Relaxed structures: Pm-3m ScAl3(110) on P213 PdGa(110)

3 cells of ScAl3(110) on 2 of PdGa(110), with [1-11] along [1-10]; the film is strained by −2.1% and −2.1% in the plane and +1.4% along its normal. The learned potential PET-MAD placed the film on the substrate, for up to three pairs of terminations. DFT then relaxed up to 6 Å on each side of the interface, with the rest of the substrate held and the rest of the film rigid, and the same atoms of each slab alone.

The interface (36 Al, 32 Ga, 32 Pd and 12 Sc atoms), relaxed in r2SCAN+rVV10:
112
Lattice="0 6.9147 0 -9.7789 0 0 0 0 38.4" pbc="T T F"
Ga -6.205 1.845 6.96
Ga -1.315 1.845 6.96
Ga -8.081 3.65 7.221
Ga -3.192 3.65 7.221
Pd -5.578 4.193 7.893
Pd -0.689 4.193 7.893
Ga -9.076 6.311 7.911
Ga -4.187 6.311 7.911
Pd -6.681 6.895 8.539
Pd -1.791 6.895 8.539
Pd -9.066 1.762 8.84
Pd -4.177 1.762 8.84
Ga -6.576 2.374 9.635
Ga -1.686 2.374 9.635
Pd -8.04 4.474 9.66
Pd -3.15 4.474 9.66
Ga -5.672 5.191 10.241
Ga -0.782 5.191 10.241
Ga -8.101 0.022 10.649
Ga -3.211 0.022 10.649
Pd -5.601 0.714 11.32
Pd -0.711 0.714 11.32
Ga -9.018 2.801 11.325
Ga -4.128 2.801 11.325
Pd -6.621 3.446 12.061
Pd -1.731 3.446 12.061
Pd -9.083 5.186 12.301
Pd -4.193 5.186 12.301
Pd -8.03 0.984 13.045
Pd -3.141 0.984 13.045
Ga -6.566 5.829 13.045
Ga -1.677 5.829 13.045
Ga -5.657 1.729 13.688
Ga -0.768 1.729 13.688
Ga -8.102 3.457 14.131
Ga -3.212 3.457 14.131
Pd -5.579 4.188 14.771
Pd -0.712 4.18 14.762
Ga -9.023 6.274 14.758
Ga -4.132 6.277 14.783
Pd -6.638 0.021 15.488
Pd -1.752 0.005 15.503
Pd -9.098 1.727 15.786
Pd -4.204 1.741 15.786
Pd -8.013 4.466 16.443
Ga -6.558 2.387 16.516
Ga -1.709 2.352 16.484
Pd -3.148 4.445 16.512
Ga -5.658 5.225 17.125
Ga -0.759 5.211 17.092
Ga -8.069 0.063 17.593
Ga -3.208 0.097 17.593
Ga -8.958 2.796 18.21
Pd -0.707 0.744 18.304
Pd -5.617 0.784 18.285
Ga -4.13 2.847 18.397
Pd -1.648 3.458 18.873
Pd -6.599 3.517 18.957
Pd -9.005 5.142 19.062
Pd -4.146 5.241 19.145
Ga -6.572 5.903 19.943
Ga -1.708 5.879 19.899
Pd -3.16 1.126 20.022
Pd -8.116 1.186 19.99
Al -0.77 1.608 20.854
Sc -5.712 1.54 21.125
Al -7.695 3.63 21.176
Sc -2.692 3.675 21.302
Al -4.211 6.066 21.433
Sc -9.17 6.013 21.468
Al -8.267 1.428 22.69
Al -3.36 1.385 22.716
Al -6.638 6.053 22.741
Al -5.08 3.726 22.803
Al -0.193 3.682 22.776
Al -1.798 5.986 22.795
Al -5.851 1.412 24.159
Sc -0.94 1.383 24.217
Sc -7.506 3.73 24.196
Al -2.598 3.676 24.227
Al -9.107 6.027 24.253
Sc -4.211 6.007 24.261
Al -8.281 1.405 25.685
Al -3.406 1.399 25.685
Al -5.034 3.683 25.663
Al -0.156 3.696 25.676
Al -6.671 6.024 25.679
Al -1.765 6 25.694
Sc -5.846 1.394 27.166
Al -0.958 1.394 27.162
Al -7.477 3.699 27.162
Sc -2.587 3.699 27.166
Sc -9.106 6.004 27.166
Al -4.218 6.004 27.162
Al -8.281 1.378 28.645
Al -3.413 1.407 28.645
Al -5.021 3.683 28.645
Al -0.153 3.712 28.645
Al -6.672 6.017 28.645
Al -1.762 5.988 28.645
Sc -0.953 1.393 30.034
Sc -7.472 3.698 30.034
Sc -4.213 6.002 30.034
Al -5.845 1.391 30.255
Al -2.585 3.696 30.255
Al -9.104 6.001 30.255
Al -8.253 1.346 31.509
Al -3.427 1.436 31.517
Al -4.994 3.651 31.509
Al -0.167 3.741 31.517
Al -6.686 6.046 31.517
Al -1.734 5.956 31.509

The strained slab of Pm-3m ScAl3(110) alone (36 Al and 12 Sc atoms), relaxed in r2SCAN+rVV10:
48
Lattice="0 6.9147 0 -9.7789 0 0 0 0 24" pbc="T T F"
Sc -5.87 1.42 6.889
Al -0.981 1.42 6.934
Al -7.499 3.725 6.934
Sc -2.61 3.725 6.889
Sc -9.13 6.03 6.889
Al -4.24 6.03 6.934
Al -8.322 1.416 8.337
Al -3.418 1.423 8.337
Al -5.062 3.721 8.337
Al -0.158 3.728 8.337
Al -6.677 6.033 8.337
Al -1.802 6.026 8.337
Al -5.869 1.419 9.815
Al -2.61 3.724 9.815
Al -9.129 6.029 9.815
Sc -0.98 1.419 9.886
Sc -7.499 3.724 9.886
Sc -4.239 6.029 9.886
Al -8.299 1.404 11.271
Al -3.439 1.434 11.271
Al -5.039 3.709 11.271
Al -0.179 3.739 11.271
Al -6.699 6.044 11.271
Al -1.78 6.014 11.271
Sc -5.868 1.419 12.766
Al -0.98 1.419 12.762
Al -7.5 3.723 12.762
Sc -2.609 3.723 12.766
Sc -9.128 6.028 12.766
Al -4.24 6.028 12.762
Al -8.303 1.402 14.245
Al -3.435 1.432 14.245
Al -5.044 3.707 14.245
Al -0.175 3.737 14.245
Al -6.694 6.042 14.245
Al -1.784 6.012 14.245
Sc -0.975 1.417 15.634
Sc -7.494 3.722 15.634
Sc -4.235 6.027 15.634
Al -5.867 1.416 15.854
Al -2.607 3.72 15.854
Al -9.126 6.025 15.854
Al -8.275 1.37 17.109
Al -3.449 1.46 17.117
Al -5.016 3.675 17.109
Al -0.189 3.765 17.117
Al -1.756 5.98 17.109
Al -6.708 6.07 17.117

The interface (36 Al, 32 Ga, 32 Pd and 12 Sc atoms), relaxed in r2SCAN+rVV10:
112
Lattice="0 6.9147 0 -9.7789 0 0 0 0 38.4" pbc="T T F"
Ga -6.205 1.845 6.993
Ga -1.315 1.845 6.993
Ga -8.081 3.65 7.254
Ga -3.192 3.65 7.254
Pd -5.578 4.193 7.927
Pd -0.689 4.193 7.927
Ga -9.076 6.311 7.944
Ga -4.187 6.311 7.944
Pd -6.681 6.895 8.572
Pd -1.791 6.895 8.572
Pd -9.066 1.762 8.873
Pd -4.177 1.762 8.873
Ga -6.576 2.374 9.668
Ga -1.686 2.374 9.668
Pd -8.04 4.474 9.694
Pd -3.15 4.474 9.694
Ga -5.672 5.191 10.274
Ga -0.782 5.191 10.274
Ga -8.101 0.022 10.682
Ga -3.211 0.022 10.682
Pd -5.601 0.714 11.354
Pd -0.711 0.714 11.354
Ga -9.018 2.801 11.358
Ga -4.128 2.801 11.358
Pd -6.621 3.446 12.094
Pd -1.731 3.446 12.094
Pd -9.083 5.186 12.334
Pd -4.193 5.186 12.334
Pd -8.03 0.984 13.078
Pd -3.141 0.984 13.078
Ga -6.566 5.829 13.078
Ga -1.677 5.829 13.078
Ga -5.657 1.729 13.721
Ga -0.768 1.729 13.721
Ga -8.102 3.457 14.164
Ga -3.212 3.457 14.164
Pd -5.587 4.165 14.812
Pd -0.702 4.18 14.78
Ga -9.017 6.269 14.792
Ga -4.133 6.255 14.788
Pd -6.614 6.912 15.537
Pd -1.769 6.908 15.532
Pd -9.074 1.728 15.791
Pd -4.205 1.709 15.833
Ga -1.688 2.362 16.476
Pd -8.01 4.444 16.506
Pd -3.165 4.435 16.547
Ga -6.56 2.346 16.574
Ga -0.772 5.186 17.124
Ga -5.649 5.185 17.168
Ga -8.088 0.042 17.579
Ga -3.209 0.021 17.654
Pd -0.726 0.742 18.224
Ga -9.007 2.801 18.239
Ga -4.105 2.757 18.298
Pd -5.583 0.693 18.421
Pd -1.716 3.441 18.935
Pd -6.568 3.401 19.027
Pd -9.034 5.164 19.118
Pd -4.168 5.108 19.258
Ga -1.678 5.883 19.855
Pd -8.131 1.038 19.987
Ga -6.643 5.757 19.965
Pd -3.157 1.147 20.163
Al -0.781 1.789 20.725
Al -5.92 1.74 20.872
Al -8.101 3.662 20.998
Al -2.896 3.777 21.126
Al -9.335 6.218 21.358
Al -4.491 6.353 21.351
Al -3.72 1.699 22.627
Al -0.489 3.921 22.632
Sc -5.396 4.02 22.588
Al -6.92 6.367 22.622
Sc -2.041 6.302 22.714
Sc -8.594 1.657 22.823
Al -6.106 1.677 24.07
Al -1.266 1.675 24.134
Al -7.78 3.988 24.085
Al -2.896 3.96 24.072
Al -9.401 6.256 24.139
Al -4.505 6.267 24.118
Al -5.325 3.972 25.541
Al -8.573 1.672 25.614
Sc -3.7 1.655 25.563
Sc -0.43 3.962 25.566
Sc -6.949 6.282 25.557
Al -2.072 6.26 25.575
Al -6.133 1.651 27.05
Al -2.873 3.956 27.05
Al -9.393 6.261 27.05
Al -1.253 1.664 27.051
Al -7.773 3.969 27.051
Al -4.513 6.274 27.051
Sc -8.581 1.657 28.447
Sc -5.321 3.962 28.447
Sc -2.062 6.267 28.447
Al -3.691 1.659 28.523
Al -0.431 3.964 28.523
Al -6.951 6.268 28.523
Al -6.141 1.665 29.999
Al -1.243 1.654 30.002
Al -7.763 3.959 30.002
Al -2.881 3.97 29.999
Al -9.4 6.274 29.999
Al -4.503 6.264 30.002
Al -8.583 1.662 31.409
Al -5.323 3.967 31.409
Al -2.063 6.272 31.409
Sc -3.691 1.66 31.46
Sc -0.431 3.965 31.46
Sc -6.95 6.27 31.46

The strained slab of Pm-3m ScAl3(110) alone (36 Al and 12 Sc atoms), relaxed in r2SCAN+rVV10:
48
Lattice="0 6.9147 0 -9.7789 0 0 0 0 24" pbc="T T F"
Al -6.091 1.616 6.882
Al -1.247 1.7 6.881
Al -2.831 3.921 6.882
Al -7.766 4.005 6.881
Al -9.35 6.226 6.882
Al -4.507 6.309 6.881
Al -3.669 1.657 8.147
Al -0.409 3.963 8.147
Al -6.929 6.267 8.147
Sc -8.558 1.658 8.366
Sc -5.299 3.963 8.366
Sc -2.039 6.268 8.366
Al -6.097 1.634 9.742
Al -1.241 1.682 9.742
Al -2.837 3.939 9.742
Al -7.76 3.987 9.742
Al -9.356 6.244 9.742
Al -4.501 6.292 9.742
Al -8.558 1.658 11.207
Sc -3.669 1.658 11.223
Al -5.298 3.963 11.207
Sc -0.409 3.963 11.223
Sc -6.928 6.268 11.223
Al -2.039 6.268 11.207
Al -6.109 1.652 12.705
Al -1.229 1.664 12.707
Al -7.748 3.969 12.707
Al -2.849 3.957 12.705
Al -9.368 6.261 12.705
Al -4.489 6.274 12.707
Sc -8.556 1.657 14.103
Sc -5.297 3.962 14.103
Sc -2.037 6.267 14.103
Al -3.666 1.659 14.179
Al -0.407 3.964 14.179
Al -6.926 6.269 14.179
Al -6.116 1.665 15.655
Al -1.219 1.654 15.658
Al -7.738 3.959 15.658
Al -2.857 3.97 15.655
Al -9.376 6.275 15.655
Al -4.479 6.264 15.658
Al -8.558 1.662 17.064
Sc -3.666 1.66 17.115
Al -5.298 3.967 17.064
Sc -0.406 3.965 17.115
Sc -6.926 6.27 17.115
Al -2.039 6.272 17.064

The interface (36 Al, 32 Ga, 32 Pd and 12 Sc atoms), relaxed in r2SCAN+rVV10:
112
Lattice="0 6.9147 0 -9.7789 0 0 0 0 38.4" pbc="T T F"
Ga -7.97 3.571 6.982
Ga -3.08 3.571 6.982
Pd -5.529 4.178 7.618
Pd -0.64 4.178 7.618
Ga -9.071 6.335 7.614
Ga -4.182 6.335 7.614
Pd -6.639 6.857 8.293
Pd -1.75 6.857 8.293
Pd -9.018 1.762 8.51
Pd -4.129 1.762 8.51
Ga -6.527 2.327 9.118
Ga -1.638 2.327 9.118
Pd -8.032 4.475 9.37
Pd -3.142 4.475 9.37
Ga -5.647 5.168 9.931
Ga -0.758 5.168 9.931
Ga -8.1 0.036 10.318
Ga -3.211 0.036 10.318
Pd -5.594 0.719 10.988
Pd -0.705 0.719 10.988
Ga -9.006 2.796 10.965
Ga -4.116 2.796 10.965
Pd -6.606 3.437 11.692
Pd -1.717 3.437 11.692
Pd -9.054 5.189 12.018
Pd -4.165 5.189 12.018
Pd -8.03 0.984 12.691
Pd -3.141 0.984 12.691
Ga -6.566 5.829 12.691
Ga -1.677 5.829 12.691
Ga -5.657 1.729 13.334
Ga -0.768 1.729 13.334
Ga -8.102 3.457 13.777
Ga -3.212 3.457 13.777
Pd -5.586 4.202 14.42
Pd -0.696 4.202 14.42
Ga -9.011 6.272 14.42
Ga -4.122 6.272 14.42
Pd -6.654 0.035 15.15
Pd -1.753 0.029 15.186
Pd -9.087 1.728 15.417
Pd -4.196 1.717 15.384
Ga -6.564 2.366 16.146
Pd -8.016 4.512 16.138
Pd -3.088 4.485 16.118
Ga -1.648 2.376 16.195
Ga -5.648 5.289 16.722
Ga -0.741 5.249 16.796
Ga -8.048 0.113 17.308
Ga -3.174 0.129 17.307
Ga -4.109 2.789 17.66
Ga -8.915 2.782 17.757
Pd -5.614 0.781 18.104
Pd -0.699 0.797 18.081
Pd -6.605 3.538 18.517
Pd -1.855 3.48 18.669
Pd -4.172 5.207 18.7
Pd -9.014 5.246 18.848
Ga -1.673 5.8 19.65
Ga -6.527 5.801 19.729
Pd -8.036 1.03 19.852
Pd -3.22 1.036 19.85
Ga -4.704 3.128 20.134
Ga -9.656 3.212 20.152
Al -5.687 0.977 21.113
Al -2.358 3.284 21.23
Sc -0.761 0.974 21.25
Sc -7.222 3.379 21.326
Sc -4.001 5.619 21.349
Al -8.83 5.702 21.296
Al -3.23 1.053 22.65
Al -8.038 1.024 22.663
Al -1.525 5.615 22.726
Al -9.695 3.301 22.804
Al -4.828 3.341 22.815
Al -6.432 5.649 22.761
Sc -5.624 1.023 24.203
Al -0.743 1.018 24.169
Al -7.257 3.315 24.202
Sc -2.376 3.327 24.197
Sc -8.873 5.633 24.195
Al -3.985 5.652 24.21
Al -8.077 1.031 25.66
Al -3.17 1.024 25.665
Al -9.696 3.32 25.673
Al -4.812 3.329 25.686
Al -6.433 5.628 25.669
Al -1.553 5.637 25.66
Al -5.624 1.023 27.146
Al -2.365 3.328 27.146
Al -8.884 5.632 27.146
Sc -0.733 1.022 27.151
Sc -7.253 3.327 27.151
Sc -3.993 5.632 27.151
Al -8.079 1.036 28.629
Al -3.168 1.006 28.63
Al -9.688 3.311 28.63
Al -4.819 3.341 28.629
Al -6.428 5.616 28.63
Al -1.56 5.646 28.629
Sc -5.619 1.021 30.018
Sc -2.36 3.326 30.018
Sc -8.879 5.631 30.018
Al -0.732 1.02 30.239
Al -7.251 3.324 30.239
Al -3.991 5.629 30.239
Al -3.14 0.974 31.493
Al -8.093 1.064 31.501
Al -9.659 3.279 31.493
Al -4.833 3.369 31.501
Al -6.4 5.584 31.493
Al -1.573 5.674 31.501
